Relaxed structures from a DFT study of an N vacancy near the interface of Si3N4 on the polar faces of Al0.25Ga0.75N

They can include metastable forms and reference structures, such as a clean host or a free molecule. Learned potentials proposed many of the starting structures, and made any amorphous part.

A periodic cell (Al20Ga55H21N145Si50, charge +3), relaxed in r2SCAN:
291
Lattice="11.4786 0 0 -0.4415 11.4701 0 -0.3003 -0.2072 23.7841" pbc="T T T"
H 7.264 10.305 0.02
N 10.195 1.207 0.468
N 0.038 6.639 0.535
N 9.17 4.413 0.679
N 6.986 1.986 0.797
N 3.827 2.722 0.833
N 0.744 3.532 0.832
N 6.085 5.033 0.768
N 2.124 8.906 0.829
N 10.559 9.686 0.811
N 4.296 11.09 0.775
N 8.298 7.373 0.92
N 5.24 8.05 0.904
N 1.634 0.431 0.968
N 3.09 5.809 0.976
N 7.462 10.424 1.002
Ga 8.743 2.506 1.247
Ga 10.13 7.866 1.334
Al 9.243 10.969 1.311
Ga 6.535 0.273 1.429
Ga 3.374 0.904 1.448
Al 0.384 1.699 1.357
Ga 5.682 3.2 1.405
Ga 10.943 4.881 1.404
Ga 1.769 7.07 1.382
Al 0.831 10.179 1.41
Ga 2.563 4.082 1.463
Ga 7.835 5.577 1.454
Al 4.778 6.282 1.455
Ga 6.984 8.635 1.549
Ga 3.9 9.336 1.495
N 8.789 2.515 3.247
N 9.225 10.937 3.227
N 0.358 1.755 3.265
N 10.962 4.847 3.312
N 10.1 7.844 3.29
N 0.86 10.082 3.315
N 6.525 0.207 3.369
N 3.485 0.957 3.384
N 5.659 3.321 3.357
N 2.573 4.063 3.401
N 7.822 5.548 3.372
N 4.816 6.329 3.369
N 1.734 7.114 3.365
N 3.895 9.323 3.417
N 6.945 8.612 3.454
Ga 1.68 0.446 3.93
Ga 10.094 1.238 3.938
Ga 6.996 2.012 3.932
Al 3.038 5.832 3.936
Ga 10.543 9.649 3.929
Ga 3.901 2.756 3.99
Ga 0.799 3.52 3.967
Ga 9.198 4.287 3.954
Al 6.086 5.057 3.977
Ga -0.039 6.611 3.994
Ga 8.33 7.343 3.982
Al 5.214 8.082 4.016
Al 2.137 8.861 3.996
Ga 7.454 10.432 3.97
Ga 4.343 11.143 4.035
N 1.693 0.456 5.894
N 10.099 1.223 5.888
N 6.986 1.953 5.898
N 3.891 2.748 5.928
N 0.776 3.54 5.918
N 9.25 4.297 5.905
N 6.104 5.041 5.864
N 2.994 5.841 5.853
N -0.031 6.558 5.944
N 8.335 7.356 5.92
N 5.191 8.127 5.897
N 2.163 8.849 5.896
N 10.538 9.646 5.881
N 7.422 10.45 5.923
N 4.367 11.127 5.984
Al 6.546 0.209 6.526
Ga 8.761 2.49 6.503
Ga 5.668 3.251 6.526
Ga 2.568 4.048 6.525
Al 10.985 4.799 6.516
Ga 7.872 5.555 6.498
Ga 4.769 6.318 6.514
Al 1.72 7.094 6.495
Ga 10.112 7.87 6.533
Ga 6.977 8.639 6.505
Al 3.891 9.364 6.522
Ga 0.833 10.141 6.548
Ga 9.213 10.912 6.532
Ga 3.453 0.959 6.562
Ga 0.385 1.734 6.555
N 6.537 0.207 8.433
N 8.759 2.486 8.447
N 11 4.785 8.416
N 7.826 5.546 8.45
N 1.726 7.09 8.389
N 3.921 9.324 8.416
N 3.425 0.993 8.529
N 0.423 1.693 8.529
N 5.628 3.269 8.486
N 2.613 4 8.491
N 4.819 6.309 8.476
N 10.104 7.902 8.49
N 6.948 8.615 8.464
N 0.852 10.186 8.526
N 9.218 10.907 8.487
Ga 9.211 4.289 8.996
Al 6.089 5.018 9.023
Ga -0.035 6.594 9.019
Ga 8.316 7.353 9.015
Al 5.215 8.081 9.017
Ga 10.096 1.225 9.097
Ga 6.981 1.988 9.079
Al 3.898 2.746 9.098
Ga 0.844 3.506 9.126
Ga 3.017 5.807 9.091
Ga 2.156 8.851 9.112
Ga 7.434 10.41 9.063
Ga 4.311 11.128 9.06
Al 1.723 0.448 9.168
Ga 10.566 9.694 9.172
N 9.212 4.278 10.927
N 6.097 4.978 10.922
N 5.205 8.072 10.916
N 10.084 1.277 11.045
N 3.899 2.752 11.011
N -0.016 6.634 10.958
N 8.341 7.362 10.975
N 7.444 10.41 11.034
N 4.27 11.037 11.01
N 1.699 0.449 11.105
N 7.042 1.969 11.063
N 0.819 3.488 11.139
N 2.962 5.832 11.056
N 2.183 8.793 11.091
N 10.573 9.752 11.211
Ga 10.971 4.854 11.514
Ga 7.846 5.53 11.456
Ga 6.955 8.621 11.498
Ga 6.471 0.157 11.578
Al 8.799 2.545 11.559
Ga 5.667 3.207 11.617
Ga 4.78 6.262 11.554
Ga 10.136 7.916 11.554
Al 3.929 9.261 11.605
Ga 3.488 0.954 11.712
Al 0.358 1.697 11.659
Al 1.669 7.063 11.685
Ga 9.146 11.019 11.746
Ga 2.603 4.041 11.767
Ga 0.961 10.118 11.86
H 0.237 1.511 13.242
H 3.791 1.122 13.298
N 6.125 -0.031 13.419
N 8.979 2.907 13.366
N 8.021 5.657 13.412
N 6.979 8.265 13.438
N 10.767 5.215 13.45
N 5.013 6.096 13.464
N 9.928 7.819 13.513
N 1.365 7.149 13.575
Si 8.342 7.289 13.576
N 4.079 8.671 13.571
N 5.579 3.13 13.746
N 2.956 4.264 13.68
N 9.06 -0.022 13.792
N 1.595 9.817 13.82
H 6.554 3.384 13.949
Si 9.152 4.517 13.907
H -0.036 4.553 13.871
H 4.274 9.613 13.955
Si -0.254 6.844 14.134
Si 5.496 7.598 14.07
Si 4.573 4.641 14.225
H 0.435 2.663 14.292
Si 2.4 8.333 14.324
H 9.357 10.951 14.34
Si 5.633 1.319 14.422
Si 7 11.171 14.473
Si 8.87 1.696 14.552
N 0.527 3.407 15.002
N 7.285 1.369 15.123
Si 2.13 3.938 15.146
Si 0.916 10.59 15.114
N 1.544 0.796 15.38
N 10.693 10.633 15.549
N 9.169 4.308 15.579
N 3.326 2.781 15.742
N 4.688 0.482 15.764
N 10.103 1.826 15.778
N 5.813 7.637 15.774
N 6.68 10.16 15.789
N 10.989 6.85 15.871
Si 10.589 3.458 16.029
N 4.692 4.861 15.951
N 2.883 8.03 16.002
Si -0.09 0.8 16.141
Si 3.044 1.177 16.129
H 9.014 5.108 16.179
N 1.903 5.299 16.257
Si 7.192 8.582 16.318
N 1.319 9.998 16.747
Si 9.676 7.688 16.76
Si 4.46 7.928 16.757
Si 5.323 10.865 16.768
H 6.425 2.096 16.924
Si 4.541 3.381 16.855
Si 0.43 5.796 17.003
Si 3.412 5.438 17.054
Si -0.325 10.2 17.173
N 4.292 9.578 17.367
N 11.027 4.249 17.457
Si 2.554 9.151 17.452
N 5.686 2.377 17.576
H 6.76 6.05 17.726
N 2.611 1.36 17.782
N 10.3 8.945 17.819
N -0.112 0.323 17.873
N 9.33 6.483 17.93
N 6.864 0.135 18.027
N 3.47 4.028 18.047
N 4.074 6.717 17.957
N 7.098 8.778 18.034
H 1.985 0.651 18.142
N 0.57 6.778 18.437
H 8.754 2.137 18.482
Si 7.888 5.996 18.669
Si 2.656 2.743 18.795
Si 7.379 10.38 18.753
Si 10.042 3.899 18.906
Si 5.911 1.281 19.006
N 9.647 2.217 18.963
N 8.344 4.438 19.199
Si 10.53 6.545 19.212
N 2.119 8.855 19.183
Si 10.371 0.703 19.279
N 8.977 10.701 19.372
Si 10.097 9.33 19.516
Si 6.502 8.144 19.598
Si 4.271 6.298 19.682
N 4.975 -0.051 19.801
N 1.282 3.04 19.816
Si 1.588 7.283 19.787
N 10.917 5.007 19.917
N 3.802 2.321 19.971
N 5.417 4.915 20.01
N 2.549 5.874 20.106
N 7.488 6.871 20.129
N 4.891 7.94 20.133
N 6.386 2.487 20.221
N 9.87 7.795 20.177
N 6.636 9.776 20.183
N 2.137 0.333 20.346
Si 7.11 4.045 20.305
Si 1.72 10.075 20.426
Si 1.116 4.671 20.461
N -0.027 9.895 20.463
Si 3.768 0.755 20.643
Si 4.882 3.387 20.614
Si 4.777 9.752 20.665
Si 1.119 1.603 20.907
N 10.984 0.945 20.997
H -0.383 10.709 20.986
N 0.68 7.377 21.398
Si 8.682 7.385 21.352
H 0.163 8.257 21.381
N 3.131 9.895 21.526
Si 7.253 10.118 21.785
N 8.355 0.305 22.012
N 7.341 4.324 22.037
N 0.768 4.839 22.174
N 9.54 6.036 22.215
N 8.198 8.767 22.186
H 7.552 0.852 22.347
N 4.068 0.956 22.322
N 4.498 3.661 22.268
N 5.522 10.165 22.263
Si 9.799 1.268 22.378
N 1.66 2.3 22.395
N 10.103 3.048 22.369
H 5.467 6.148 22.39
Si -0.172 6.251 22.505
Si 8.951 4.41 22.695
Si 5.761 4.761 22.804
Si 4.043 10.843 22.814
Si 3.419 2.422 22.899
Si 0.359 3.359 22.893
H 1.901 8.675 23.592
H 10.201 9.452 23.571
H 7.932 7.321 23.695
H 4.975 7.903 23.667

A periodic cell (Al20Ga55H21N145Si50, net moment 1 μB), relaxed in r2SCAN:
291
Lattice="11.4786 0 0 -0.4415 11.4701 0 -0.3003 -0.2072 23.7841" pbc="T T T"
H 7.273 10.301 0.021
N 10.2 1.202 0.465
N 0.044 6.637 0.529
N 9.171 4.413 0.676
N 6.987 1.982 0.776
N 3.828 2.719 0.831
N 0.748 3.529 0.828
N 6.09 5.03 0.771
N 2.126 8.901 0.834
N 10.562 9.682 0.816
N 4.3 11.084 0.774
N 1.636 0.418 0.932
N 3.104 5.809 0.941
N 8.302 7.373 0.92
N 5.245 8.044 0.91
N 7.467 10.422 1.004
Ga 8.739 2.5 1.24
Al 0.405 1.682 1.342
Ga 10.141 7.858 1.33
Al 9.25 10.97 1.309
Ga 6.537 0.279 1.42
Ga 3.356 0.897 1.433
Ga 5.687 3.19 1.397
Ga 10.949 4.878 1.398
Ga 1.79 7.052 1.368
Al 0.839 10.19 1.405
Ga 2.576 4.102 1.451
Ga 7.837 5.574 1.45
Al 4.764 6.272 1.453
Ga 6.987 8.632 1.548
Ga 3.902 9.332 1.49
N 8.789 2.516 3.249
N 9.228 10.933 3.229
N 0.36 1.754 3.258
N 10.963 4.845 3.312
N 10.101 7.839 3.292
N 0.862 10.073 3.317
N 6.528 0.202 3.367
N 3.491 0.953 3.377
N 5.661 3.321 3.356
N 2.575 4.056 3.398
N 7.824 5.547 3.373
N 4.825 6.327 3.377
N 1.735 7.111 3.367
N 3.899 9.317 3.417
N 6.949 8.609 3.456
Ga 1.684 0.443 3.91
Ga 10.099 1.24 3.928
Ga 6.998 2.01 3.922
Al 3.04 5.827 3.918
Ga 10.548 9.643 3.929
Ga 3.9 2.752 3.979
Ga 0.804 3.515 3.957
Ga 9.201 4.285 3.954
Al 6.09 5.054 3.977
Ga -0.033 6.608 3.989
Ga 8.334 7.341 3.983
Al 5.218 8.078 4.016
Al 2.138 8.853 3.988
Ga 7.457 10.43 3.97
Ga 4.344 11.142 4.026
N 2.997 5.838 5.845
N 1.697 0.453 5.885
N 10.103 1.219 5.882
N 6.987 1.946 5.894
N 3.894 2.744 5.923
N 0.779 3.536 5.915
N 9.252 4.297 5.914
N 6.113 5.038 5.87
N -0.029 6.556 5.949
N 8.336 7.353 5.929
N 5.199 8.127 5.903
N 2.17 8.845 5.892
N 10.54 9.635 5.89
N 7.422 10.443 5.931
N 4.37 11.123 5.98
Al 6.546 0.205 6.523
Ga 0.389 1.729 6.547
Ga 8.762 2.483 6.493
Ga 5.669 3.244 6.518
Ga 2.571 4.044 6.517
Al 10.991 4.794 6.51
Ga 7.877 5.556 6.514
Ga 4.769 6.314 6.505
Al 1.725 7.091 6.485
Ga 10.109 7.862 6.548
Ga 6.984 8.633 6.521
Al 3.893 9.363 6.518
Ga 0.838 10.139 6.54
Ga 9.217 10.91 6.529
Ga 3.455 0.957 6.555
N 6.535 0.207 8.43
N 8.759 2.477 8.438
N 11.01 4.778 8.409
N 1.733 7.09 8.38
N 3.923 9.324 8.411
N 3.428 0.991 8.524
N 0.427 1.688 8.524
N 5.627 3.265 8.478
N 2.618 3.999 8.486
N 7.829 5.551 8.486
N 4.819 6.309 8.467
N 10.094 7.89 8.523
N 6.958 8.606 8.499
N 0.859 10.184 8.518
N 9.22 10.905 8.484
Ga 9.226 4.273 8.981
Al 6.077 5.012 9.016
Ga -0.022 6.582 9.012
Al 5.208 8.078 9.015
Ga 10.1 1.221 9.097
Ga 6.981 1.988 9.079
Al 3.899 2.742 9.097
Ga 0.853 3.499 9.127
Ga 3.02 5.804 9.091
Ga 8.318 7.35 9.075
Ga 2.157 8.849 9.114
Ga 7.438 10.42 9.069
Ga 4.312 11.126 9.064
Al 1.728 0.446 9.164
Ga 10.574 9.699 9.173
N 9.235 4.248 10.904
N 6.068 4.963 10.903
N 0.013 6.613 10.944
N 5.183 8.071 10.904
N 10.089 1.268 11.043
N 3.896 2.747 11.003
N 2.968 5.83 11.048
N 7.442 10.434 11.036
N 4.27 11.036 11.014
N 1.704 0.451 11.093
N 7.044 1.977 11.061
N 0.826 3.481 11.135
N 2.183 8.791 11.093
N 8.343 7.358 11.159
N 10.595 9.775 11.201
Ga 7.825 5.426 11.428
Ga 10.982 4.843 11.522
Ga 6.891 8.679 11.509
Ga 6.465 0.175 11.593
Al 8.808 2.528 11.563
Ga 5.652 3.198 11.634
Ga 4.778 6.26 11.568
Ga 10.24 7.942 11.55
Al 3.92 9.261 11.618
Ga 3.482 0.958 11.717
Al 0.364 1.692 11.655
Al 1.685 7.057 11.697
Ga 2.604 4.043 11.784
Ga 9.154 11.014 11.771
Ga 0.977 10.131 11.88
H 0.247 1.507 13.235
Si 8.342 7.269 13.209
H 3.743 1.112 13.295
N 8.018 5.622 13.347
N 6.12 -0.01 13.431
N 8.987 2.9 13.365
N 10.771 5.208 13.449
N 6.976 8.262 13.411
N 5.029 6.095 13.463
N 9.927 7.797 13.465
N 1.352 7.167 13.571
N 4.086 8.666 13.573
N 5.572 3.132 13.737
N 2.941 4.287 13.66
N 9.052 -0.013 13.813
N 1.619 9.831 13.831
H 6.543 3.395 13.944
Si 9.147 4.521 13.895
H -0.033 4.55 13.88
H 4.275 9.604 13.965
Si -0.268 6.853 14.128
Si 5.524 7.59 14.072
Si 4.544 4.648 14.218
H 0.438 2.652 14.291
Si 2.401 8.331 14.331
H 9.348 10.956 14.359
Si 5.626 1.332 14.456
Si 6.993 11.184 14.49
Si 8.868 1.702 14.566
N 0.536 3.398 14.995
N 7.284 1.384 15.142
Si 2.155 3.915 15.124
Si 0.928 10.597 15.123
N 1.544 0.8 15.386
N 9.172 4.309 15.567
N 10.702 10.632 15.552
N 3.36 2.752 15.711
N 4.688 0.463 15.778
N 10.108 1.829 15.78
N 5.83 7.64 15.776
N 6.683 10.161 15.795
N 4.675 4.863 15.944
N 10.978 6.858 15.863
Si 10.599 3.461 16.018
N 2.888 8.03 16.001
Si -0.082 0.801 16.147
Si 3.042 1.184 16.149
H 9.023 5.111 16.166
N 1.898 5.289 16.24
Si 7.219 8.582 16.32
Si 4.518 3.374 16.846
Si 9.655 7.702 16.75
Si 4.469 7.922 16.754
N 1.328 10 16.756
Si 5.321 10.854 16.78
H 6.413 2.103 16.924
Si 3.401 5.429 17.049
Si 0.433 5.802 16.989
Si -0.319 10.2 17.178
N 11.024 4.254 17.445
N 4.302 9.565 17.382
Si 2.564 9.144 17.453
N 5.683 2.392 17.58
H 6.757 6.058 17.727
N 2.611 1.363 17.793
N 10.303 8.949 17.82
N -0.117 0.323 17.872
N 9.324 6.485 17.919
N 6.866 0.138 18.032
N 3.459 4.032 18.046
N 4.071 6.712 17.952
N 7.097 8.783 18.039
H 2.085 0.614 18.217
N 0.572 6.783 18.424
H 8.747 2.141 18.489
Si 7.886 6.003 18.668
Si 2.654 2.752 18.791
Si 7.379 10.381 18.757
Si 10.041 3.906 18.898
Si 5.912 1.292 19.003
N 9.647 2.221 18.957
N 8.335 4.439 19.19
Si 10.528 6.55 19.196
N 2.12 8.855 19.186
Si 10.371 0.706 19.277
N 8.977 10.703 19.376
Si 10.101 9.325 19.519
Si 6.5 8.142 19.598
Si 4.267 6.292 19.677
N 4.971 -0.042 19.8
N 1.267 3.042 19.805
Si 1.584 7.282 19.784
N 10.904 5.012 19.908
N 3.785 2.331 19.989
N 5.412 4.916 20.017
N 2.544 5.875 20.103
N 7.48 6.866 20.129
N 4.888 7.94 20.131
N 6.384 2.488 20.228
N 9.876 7.792 20.169
N 6.632 9.776 20.185
Si 7.1 4.052 20.3
N 2.138 0.331 20.357
Si 1.722 10.075 20.432
Si 1.099 4.671 20.451
N -0.025 9.9 20.463
Si 3.768 0.762 20.648
Si 4.88 3.388 20.616
Si 4.776 9.755 20.662
Si 1.122 1.611 20.902
N 10.986 0.95 20.991
H -0.375 10.723 20.974
Si 8.686 7.386 21.335
N 0.695 7.382 21.404
H 0.16 8.25 21.374
N 3.135 9.893 21.527
Si 7.254 10.116 21.784
N 8.359 0.302 22.014
N 7.343 4.327 22.034
N 0.759 4.84 22.164
N 9.539 6.041 22.215
N 8.202 8.767 22.179
N 4.068 0.955 22.326
N 4.503 3.662 22.272
N 5.523 10.166 22.264
H 7.56 0.848 22.361
Si 9.807 1.264 22.378
N 1.666 2.313 22.384
N 10.103 3.046 22.37
H 5.474 6.149 22.397
Si -0.169 6.255 22.496
Si 8.953 4.413 22.689
Si 5.763 4.759 22.804
Si 4.042 10.842 22.813
Si 3.418 2.425 22.896
Si 0.365 3.362 22.889
H 1.901 8.674 23.596
H 10.21 9.453 23.575
H 7.94 7.319 23.693
H 4.977 7.891 23.673

A periodic cell (Al20Ga55H21N145Si50, net moment 1 μB), relaxed in r2SCAN:
291
Lattice="11.4786 0 0 -0.4415 11.4701 0 -0.3003 -0.2072 23.7841" pbc="T T T"
H 7.28 10.314 0.007
N 10.202 1.201 0.473
N 0.048 6.628 0.538
N 9.178 4.406 0.678
N 6.996 1.98 0.778
N 3.841 2.714 0.825
N 0.757 3.52 0.833
N 6.097 5.028 0.762
N 2.127 8.898 0.831
N 10.564 9.68 0.812
N 4.316 11.077 0.761
N 1.639 0.416 0.936
N 3.105 5.803 0.94
N 8.306 7.37 0.914
N 5.246 8.041 0.901
N 7.471 10.421 0.993
Ga 8.746 2.498 1.238
Al 0.408 1.678 1.349
Ga 10.143 7.856 1.324
Al 9.251 10.967 1.304
Ga 6.542 0.277 1.415
Ga 3.365 0.892 1.421
Ga 5.693 3.189 1.39
Ga 2.584 4.094 1.448
Ga 10.956 4.87 1.394
Ga 7.84 5.571 1.442
Al 4.767 6.267 1.442
Ga 1.794 7.047 1.368
Al 0.841 10.187 1.403
Ga 6.989 8.633 1.533
Ga 3.904 9.331 1.482
N 8.787 2.514 3.248
N 9.224 10.936 3.224
N 0.355 1.754 3.266
N 5.658 3.32 3.35
N 10.962 4.844 3.307
N 10.098 7.841 3.285
N 0.856 10.075 3.315
N 6.524 0.205 3.363
N 3.488 0.953 3.372
N 2.572 4.054 3.397
N 7.822 5.546 3.365
N 4.82 6.328 3.366
N 1.731 7.111 3.365
N 6.943 8.612 3.443
N 3.891 9.32 3.41
Ga 1.681 0.443 3.911
Ga 10.094 1.24 3.936
Ga 6.993 2.012 3.923
Ga 9.199 4.285 3.947
Al 3.035 5.827 3.918
Ga 10.542 9.648 3.922
Ga 3.898 2.752 3.979
Ga 0.8 3.517 3.961
Al 6.082 5.055 3.967
Ga -0.038 6.607 3.986
Ga 8.327 7.342 3.97
Al 5.21 8.078 4.005
Al 2.131 8.854 3.988
Ga 7.451 10.433 3.962
Ga 4.339 11.143 4.023
N 2.982 5.843 5.845
N 1.682 0.458 5.886
N 10.087 1.226 5.889
N 6.977 1.956 5.895
N 3.882 2.749 5.923
N 0.762 3.544 5.918
N 9.242 4.299 5.899
N 6.094 5.041 5.853
N -0.044 6.557 5.938
N 8.324 7.358 5.908
N 5.178 8.129 5.886
N 2.149 8.85 5.892
N 10.525 9.649 5.875
N 7.412 10.454 5.916
N 4.357 11.128 5.976
Al 6.534 0.212 6.523
Ga 8.75 2.497 6.507
Ga 5.656 3.255 6.526
Ga 2.556 4.05 6.521
Al 10.971 4.803 6.523
Ga 7.861 5.555 6.492
Ga 4.758 6.317 6.508
Al 1.705 7.095 6.492
Ga 10.101 7.872 6.528
Ga 6.964 8.641 6.498
Al 3.877 9.366 6.515
Ga 0.818 10.144 6.547
Ga 9.202 10.914 6.537
Ga 3.441 0.962 6.557
Ga 0.374 1.737 6.554
N 6.518 0.215 8.427
N 8.741 2.499 8.449
N 10.973 4.795 8.422
N 7.806 5.549 8.43
N 1.698 7.096 8.386
N 6.924 8.622 8.444
N 3.897 9.33 8.404
N 3.403 0.998 8.521
N 0.401 1.702 8.527
N 5.611 3.278 8.484
N 2.591 4.005 8.484
N 4.801 6.311 8.466
N 10.085 7.911 8.471
N 0.824 10.19 8.524
N 9.2 10.911 8.491
Ga 9.181 4.308 9.026
Al 6.08 5.028 9.038
Ga -0.067 6.608 9.043
Ga 8.297 7.356 9.009
Al 5.193 8.087 9.012
Ga 10.071 1.234 9.106
Ga 6.963 1.996 9.087
Al 3.878 2.754 9.1
Ga 0.821 3.518 9.136
Ga 2.993 5.814 9.091
Ga 2.131 8.857 9.115
Ga 7.412 10.41 9.069
Ga 4.29 11.132 9.059
Al 1.698 0.452 9.168
Ga 10.54 9.686 9.197
N 6.088 4.995 10.93
N 8.312 7.372 10.921
N 5.166 8.081 10.893
N 10.049 1.294 11.049
N 3.876 2.761 11
N 9.169 4.308 10.951
N 2.922 5.845 11.041
N -0.067 6.657 10.974
N 7.414 10.412 11.028
N 4.242 11.045 11.001
N 1.663 0.453 11.094
N 7.02 1.979 11.059
N 0.787 3.5 11.139
N 2.147 8.807 11.085
N 10.532 9.744 11.229
Ga 10.936 4.873 11.54
Ga 4.746 6.27 11.548
Ga 6.939 8.598 11.51
Ga 6.446 0.162 11.579
Al 8.767 2.574 11.58
Ga 5.644 3.222 11.627
Ga 7.82 5.604 11.555
Al 3.898 9.264 11.601
Ga 3.454 0.964 11.711
Al 0.329 1.707 11.657
Al 1.626 7.077 11.693
Ga 10.039 7.907 11.651
Ga 2.577 4.056 11.784
Ga 9.113 11.025 11.752
Ga 0.92 10.12 11.879
H 0.207 1.504 13.234
H 3.701 1.101 13.285
N 6.107 -0.006 13.414
N 8.942 2.936 13.39
N 4.963 6.104 13.443
N 6.896 8.278 13.381
N 10.742 5.232 13.468
N 7.997 5.722 13.478
N 1.321 7.18 13.565
N 9.862 7.832 13.584
N 4.016 8.688 13.553
N 5.567 3.129 13.723
N 2.933 4.263 13.656
N 9.047 -0.011 13.789
N 1.554 9.843 13.829
H 6.539 3.391 13.932
H -0.055 4.576 13.889
Si 9.113 4.56 13.938
H 4.224 9.621 13.947
Si 8.24 7.37 13.989
Si 5.436 7.613 14.036
Si 4.537 4.644 14.205
Si -0.288 6.874 14.157
H 0.422 2.665 14.289
Si 2.351 8.349 14.332
H 9.337 10.958 14.339
Si 5.622 1.324 14.449
Si 6.981 11.164 14.464
Si 8.852 1.708 14.566
N 0.53 3.406 14.994
N 7.275 1.362 15.137
Si 2.159 3.893 15.123
Si 0.906 10.624 15.133
N 1.521 0.83 15.381
N 9.18 4.329 15.609
N 10.694 10.639 15.611
N 3.371 2.732 15.707
N 5.732 7.638 15.736
N 4.688 0.441 15.766
N 10.093 1.836 15.782
N 6.685 10.126 15.759
N 4.701 4.836 15.933
N -0.418 6.845 15.901
Si 10.601 3.467 16.027
N 2.835 8.055 16.01
Si 3.039 1.166 16.145
Si -0.096 0.82 16.166
H 9.062 5.139 16.206
N 1.935 5.259 16.245
Si 7.214 8.495 16.195
Si 4.423 7.921 16.743
Si 4.543 3.345 16.833
Si 9.813 7.751 16.82
N 1.372 10.085 16.771
Si 5.338 10.822 16.757
H 6.435 2.067 16.897
Si 3.437 5.4 17.044
Si 0.483 5.772 17.009
Si -0.267 10.247 17.233
N 4.305 9.556 17.392
N 11.057 4.228 17.463
Si 2.562 9.169 17.462
N 5.714 2.363 17.561
H 6.821 6.056 17.692
N 2.636 1.353 17.796
N -0.096 0.367 17.903
N 9.396 6.501 17.938
N 4.071 6.699 17.943
N 10.484 8.951 17.93
N 6.901 0.105 18.006
N 3.5 4.011 18.047
N 7.144 8.736 17.963
H 2.13 0.6 18.234
H 8.742 2.147 18.538
N 0.627 6.735 18.455
Si 7.943 6.013 18.646
Si 7.428 10.338 18.702
Si 2.68 2.742 18.79
Si 10.066 3.898 18.909
Si 5.957 1.268 18.981
N 9.646 2.218 18.995
N 8.365 4.444 19.176
Si 10.575 6.536 19.226
N 2.117 8.86 19.199
Si 10.379 0.705 19.299
N 9.014 10.68 19.38
Si 6.527 8.121 19.543
Si 10.169 9.327 19.59
Si 4.291 6.28 19.666
N 5.005 -0.049 19.79
N 1.295 3.033 19.809
Si 1.624 7.269 19.8
N 10.928 4.992 19.932
N 3.802 2.325 19.997
N 5.442 4.907 20.01
N 2.587 5.862 20.13
N 7.513 6.863 20.107
N 4.917 7.928 20.105
N 6.668 9.751 20.138
N 6.415 2.482 20.205
N 9.922 7.781 20.202
Si 7.122 4.056 20.278
N 2.167 0.323 20.359
Si 1.129 4.66 20.461
Si 1.748 10.068 20.462
Si 3.8 0.755 20.637
Si 4.911 3.375 20.603
Si 4.811 9.742 20.635
N 0.008 9.892 20.584
Si 1.149 1.603 20.902
N 11.008 0.947 21.007
H -0.331 10.721 21.084
Si 8.705 7.375 21.33
N 0.733 7.362 21.428
H 0.213 8.241 21.408
N 3.174 9.88 21.527
Si 7.285 10.101 21.747
N 8.385 0.29 22.002
N 7.362 4.32 22.024
N 0.783 4.827 22.177
N 9.554 6.029 22.223
N 8.222 8.756 22.174
N 5.562 10.16 22.236
H 7.578 0.829 22.338
N 4.097 0.946 22.319
N 4.531 3.65 22.263
Si 9.819 1.264 22.374
N 1.686 2.301 22.389
N 10.118 3.04 22.379
H 5.494 6.146 22.389
Si -0.151 6.241 22.499
Si 8.967 4.405 22.686
Si 5.782 4.754 22.791
Si 4.079 10.832 22.795
Si 3.441 2.417 22.886
Si 0.383 3.349 22.892
H 1.9 8.667 23.594
H 10.209 9.448 23.572
H 7.948 7.317 23.687
H 4.975 7.888 23.663
